Relaxed crystal structures

La3YS6 (R-3), relaxed in r2SCAN+rVV10:
{"group": "R-3", "cell": {"a": 11.959, "c": 13.935}, "sites": [["La", "18f", 0.0475, 0.2698, 0.2012], ["Y", "3a", 0, 0, 0], ["Y", "3b", 0, 0, 0.5], ["S", "18f", 0.0242, 0.2083, 0.4003], ["S", "18f", 0.0308, 0.1909, 0.8807]]}

La3ScSe6 (R-3), relaxed in r2SCAN+rVV10:
{"group": "R-3", "cell": {"a": 12.287, "c": 14.179}, "sites": [["La", "18f", 0.0502, 0.2725, 0.1964], ["Sc", "3a", 0, 0, 0], ["Sc", "3b", 0, 0, 0.5], ["Se", "18f", 0.0241, 0.1984, 0.3978], ["Se", "18f", 0.0319, 0.1907, 0.8886]]}

La3YSe6 (R-3), relaxed in r2SCAN+rVV10:
{"group": "R-3", "cell": {"a": 12.41, "c": 14.557}, "sites": [["La", "18f", 0.0499, 0.2709, 0.2002], ["Y", "3a", 0, 0, 0], ["Y", "3b", 0, 0, 0.5], ["Se", "18f", 0.022, 0.2067, 0.3984], ["Se", "18f", 0.032, 0.1927, 0.8815]]}

La3ScS6 (R-3), relaxed in r2SCAN+rVV10:
{"group": "R-3", "cell": {"a": 11.842, "c": 13.521}, "sites": [["La", "18f", 0.0484, 0.2715, 0.1965], ["Sc", "3a", 0, 0, 0], ["Sc", "3b", 0, 0, 0.5], ["S", "18f", 0.0264, 0.1996, 0.3994], ["S", "18f", 0.0309, 0.1892, 0.8886]]}

La3InS6 (R-3), relaxed in r2SCAN+rVV10:
{"group": "R-3", "cell": {"a": 11.9, "c": 13.638}, "sites": [["La", "18f", 0.0476, 0.2708, 0.1983], ["In", "3a", 0, 0, 0], ["In", "3b", 0, 0, 0.5], ["S", "18f", 0.0259, 0.202, 0.3997], ["S", "18f", 0.0308, 0.1895, 0.8853]]}

YSc3S6 (R-3), relaxed in r2SCAN+rVV10:
{"group": "R-3", "cell": {"a": 10.899, "c": 13.116}, "sites": [["Sc", "18f", 0.0514, 0.271, 0.2038], ["Y", "3a", 0, 0, 0], ["Y", "3b", 0, 0, 0.5], ["S", "18f", 0.0156, 0.2179, 0.3942], ["S", "18f", 0.0301, 0.1961, 0.8673]]}

Sc2S3 (R-3), relaxed in r2SCAN+rVV10:
{"group": "R-3", "cell": {"a": 10.722, "c": 12.873}, "sites": [["Sc", "18f", 0.0534, 0.2725, 0.2016], ["Sc", "3a", 0, 0, 0], ["Sc", "3b", 0, 0, 0.5], ["S", "18f", 0.0168, 0.2097, 0.3949], ["S", "18f", 0.0304, 0.1944, 0.8756]]}

Y3ScS6 (R-3), relaxed in r2SCAN+rVV10:
{"group": "R-3", "cell": {"a": 11.244, "c": 13.315}, "sites": [["Y", "18f", 0.0509, 0.2714, 0.2005], ["Sc", "3a", 0, 0, 0], ["Sc", "3b", 0, 0, 0.5], ["S", "18f", 0.02, 0.2042, 0.3975], ["S", "18f", 0.0312, 0.1917, 0.8823]]}

LaY3S6 (R-3), relaxed in r2SCAN+rVV10:
{"group": "R-3", "cell": {"a": 11.547, "c": 13.894}, "sites": [["Y", "18f", 0.0469, 0.2686, 0.2065], ["La", "3a", 0, 0, 0], ["La", "3b", 0, 0, 0.5], ["S", "18f", 0.0175, 0.221, 0.3975], ["S", "18f", 0.0305, 0.1937, 0.865]]}
